Relaxed structures: Sr(111) on LaScO3(001) (orthorhombic perovskite structure)

The metal film is strained to fit the substrate, and the learned potential PET-MAD placed it. DFT then relaxed the substrate's upper half and the film's two nearest planes, with the rest of the film rigid.

The strained film alone (32 Sr atoms), relaxed in r2SCAN+rVV10:
32
Lattice="0 8.0714 0 -17.3272 0 0 0 0 34.0272" pbc="T T F"
Sr -8.765 3.355 18.145
Sr -13.1 3.385 18.189
Sr -4.413 3.43 18.178
Sr -0.039 3.447 18.174
Sr -15.339 7.412 18.158
Sr -10.966 7.41 18.181
Sr -6.599 7.381 18.174
Sr -2.298 7.463 18.217
Sr -15.263 1.873 21.542
Sr -10.928 1.884 21.534
Sr -6.589 1.885 21.518
Sr -2.257 1.91 21.541
Sr -13.125 5.903 21.521
Sr -8.779 5.9 21.523
Sr -0.121 5.935 21.549
Sr -4.445 5.932 21.555
Sr -13.122 0.395 24.967
Sr -8.79 0.395 24.967
Sr -4.458 0.395 24.967
Sr -0.126 0.395 24.967
Sr -15.288 4.43 24.967
Sr -10.956 4.43 24.967
Sr -6.624 4.43 24.967
Sr -2.292 4.43 24.967
Sr -13.122 3.085 28.469
Sr -8.79 3.085 28.469
Sr -4.458 3.085 28.469
Sr -0.126 3.085 28.469
Sr -15.288 7.121 28.469
Sr -10.956 7.121 28.469
Sr -6.624 7.121 28.469
Sr -2.292 7.121 28.469

The substrate's slab alone (24 La, 72 O and 24 Sc atoms), relaxed in r2SCAN+rVV10:
120
Lattice="0 8.0714 0 -17.3272 0 0 0 0 34.0272" pbc="T T F"
O -13.614 4.114 5.5
O -7.838 4.114 5.5
O -2.062 4.114 5.5
O -13.614 8.003 5.502
O -7.839 8.003 5.502
O -2.063 8.003 5.502
O -17.057 2.022 5.806
O -11.281 2.022 5.806
O -5.505 2.022 5.806
La -14.643 2.023 6.149
La -8.867 2.023 6.149
La -3.091 2.023 6.149
La -14.63 6.058 6.321
La -8.854 6.058 6.321
La -3.079 6.058 6.321
Sc -11.798 0.083 6.372
Sc -6.022 0.083 6.372
Sc -0.246 0.083 6.372
Sc -11.798 3.96 6.371
Sc -6.022 3.96 6.371
Sc -0.246 3.96 6.371
O -17.178 6.058 6.53
O -11.402 6.058 6.53
O -5.627 6.058 6.53
O -15.697 0.295 7.516
O -9.921 0.295 7.516
O -4.145 0.295 7.516
O -15.696 3.757 7.514
O -9.921 3.757 7.514
O -4.145 3.757 7.514
O -12.661 0.357 8.128
O -6.885 0.357 8.128
O -1.109 0.357 8.128
O -12.662 3.684 8.126
O -6.886 3.684 8.126
O -1.11 3.684 8.126
O -14.203 6.056 8.607
O -8.427 6.056 8.607
O -2.651 6.056 8.607
La -17.074 2.021 9.157
La -11.298 2.021 9.157
La -5.522 2.021 9.157
Sc -14.451 4.042 9.165
Sc -8.675 4.042 9.165
Sc -2.899 4.042 9.165
La -11.743 6.056 9.18
La -5.967 6.056 9.18
La -0.192 6.056 9.18
Sc -14.451 8.07 9.166
Sc -8.675 8.07 9.166
Sc -2.899 8.07 9.166
O -14.624 2.02 9.693
O -8.848 2.02 9.693
O -3.073 2.02 9.693
O -16.147 4.453 10.339
O -10.371 4.453 10.339
O -4.596 4.453 10.339
O -16.147 7.654 10.339
O -10.371 7.654 10.339
O -4.596 7.654 10.339
O -13.251 4.5 10.844
O -7.475 4.5 10.844
O -1.699 4.5 10.844
O -13.251 7.611 10.845
O -7.476 7.611 10.845
O -1.7 7.611 10.845
O -11.756 2.019 11.5
O -5.98 2.019 11.5
O -0.204 2.019 11.5
Sc -11.571 4.046 12.024
Sc -5.795 4.046 12.024
Sc -0.02 4.046 12.024
La -14.633 6.055 12.012
La -8.857 6.055 12.012
La -3.081 6.055 12.012
Sc -11.571 8.064 12.024
Sc -5.795 8.064 12.024
Sc -0.02 8.064 12.024
La -14.198 2.02 12.051
La -8.422 2.02 12.051
La -2.646 2.02 12.051
O -17.088 6.055 12.599
O -11.313 6.055 12.599
O -5.537 6.055 12.599
O -15.565 0.365 13.073
O -9.79 0.365 13.073
O -4.014 0.365 13.073
O -15.566 3.674 13.074
O -9.79 3.674 13.074
O -4.014 3.674 13.074
O -12.829 0.292 13.664
O -7.053 0.292 13.664
O -1.277 0.292 13.664
O -12.83 3.746 13.662
O -7.054 3.746 13.662
O -1.278 3.746 13.662
O -14.297 6.055 14.688
O -8.521 6.055 14.688
O -2.745 6.055 14.688
Sc -14.697 0.08 14.826
Sc -8.921 0.08 14.826
Sc -3.146 0.08 14.826
Sc -14.698 3.959 14.826
Sc -8.922 3.959 14.826
Sc -3.146 3.959 14.826
La -11.75 6.056 14.879
La -5.974 6.056 14.879
La -0.198 6.056 14.879
La -11.761 2.019 15.023
La -5.985 2.019 15.023
La -0.209 2.019 15.023
O -14.174 2.019 15.382
O -8.398 2.019 15.382
O -2.622 2.019 15.382
O -16.516 4.107 15.689
O -10.74 4.107 15.689
O -4.965 4.107 15.689
O -16.515 8.003 15.69
O -10.74 8.003 15.69
O -4.964 8.003 15.69

The strained film alone (32 Sr atoms), relaxed in r2SCAN+rVV10:
32
Lattice="0 8.0714 0 -17.3272 0 0 0 0 34.0272" pbc="T T F"
Sr -13.286 3.289 17.904
Sr -8.954 3.289 17.904
Sr -4.623 3.289 17.904
Sr -0.291 3.289 17.904
Sr -15.452 7.325 17.904
Sr -11.12 7.325 17.904
Sr -6.789 7.325 17.904
Sr -2.457 7.325 17.904
Sr -15.45 1.881 21.307
Sr -11.118 1.881 21.307
Sr -6.786 1.881 21.306
Sr -2.455 1.881 21.306
Sr -13.284 5.917 21.307
Sr -8.952 5.917 21.307
Sr -4.62 5.917 21.307
Sr -0.289 5.917 21.307
Sr -13.282 0.331 24.758
Sr -8.95 0.331 24.758
Sr -4.618 0.331 24.758
Sr -0.286 0.331 24.758
Sr -15.448 4.366 24.758
Sr -11.116 4.366 24.758
Sr -6.784 4.366 24.758
Sr -2.452 4.366 24.758
Sr -13.282 3.021 28.26
Sr -8.95 3.021 28.26
Sr -4.618 3.021 28.26
Sr -0.286 3.021 28.26
Sr -15.448 7.057 28.26
Sr -11.116 7.057 28.26
Sr -6.784 7.057 28.26
Sr -2.452 7.057 28.26
